Computed properties of CsCuTiN2 (P-4m2)

This crystal was built from RbCuTiN2 (P-4m2; itself a randomly generated crystal) by replacing Rb by Cs.

Method
We optimised the atoms and lattice with plane-wave PBEsol in VASP, keeping the symmetry. We then ran the hybrid B3PW91 (PySCF) and TPSS (Quantum ESPRESSO) on the result. For comparison we relaxed it with the machine-learned potential MACE-MPA-0.

Computing times, on virtual CPUs of a shared server
Method | k-points | One run
PBEsol (VASP) | 7×7×4 | not given
TPSS (Quantum ESPRESSO) | 7×7×4 | 15 min on 2 CPUs
B3PW91 (PySCF) | 4×4×2 | not given
MACE-MPA-0 | n/a | under 1 s on 1 CPU
One run is the wall time to compute the 5-atom cell from scratch, at fixed geometry with those k-points, plus any analysis of its bands, orbitals and charges, which differs between methods.

A machine-learned potential finds that this structure, once disturbed, distorts and gains at least 22 meV per atom.

Properties
Property | Method and value
Band gap (eV) | PBEsol gives 0.43, B3PW91 gives 1.57, TPSS gives 0.64
Formation energy (eV/atom) | PBEsol gives −0.633, MACE-MPA-0 gives −0.496
Volume per atom (Å³) | PBEsol gives 17.32, MACE-MPA-0 gives 18.39
Harmonic-mean electron mass (m_e) | PBEsol gives 0.562
Harmonic-mean hole mass (m_e) | PBEsol gives 1.29
Highest TO phonon at Γ (cm⁻¹) | PBEsol gives 529, MACE-MPA-0 gives 467

In PBEsol the gap is indirect; the valence edge is mainly N p and Cu d. Local-orbital PBEsol in the program SIESTA disagrees on the formation energy, giving −0.839 eV/atom.

Stability
At 0 K, PBEsol finds it unstable against strain, though local-orbital PBEsol in the program SIESTA finds no imaginary vibration at the zone centre.

Structure
{"space_group": "P-4m2 (No. 115)", "abc_angstrom": [3.589, 3.589, 6.722], "angles": [90, 90, 90], "sites": [["N", "2g", 0.5, 0, 0.3638], ["Ti", "1c", 0.5, 0.5, 0.5], ["Cu", "1d", 0, 0, 0.5], ["Cs", "1a", 0, 0, 0]]}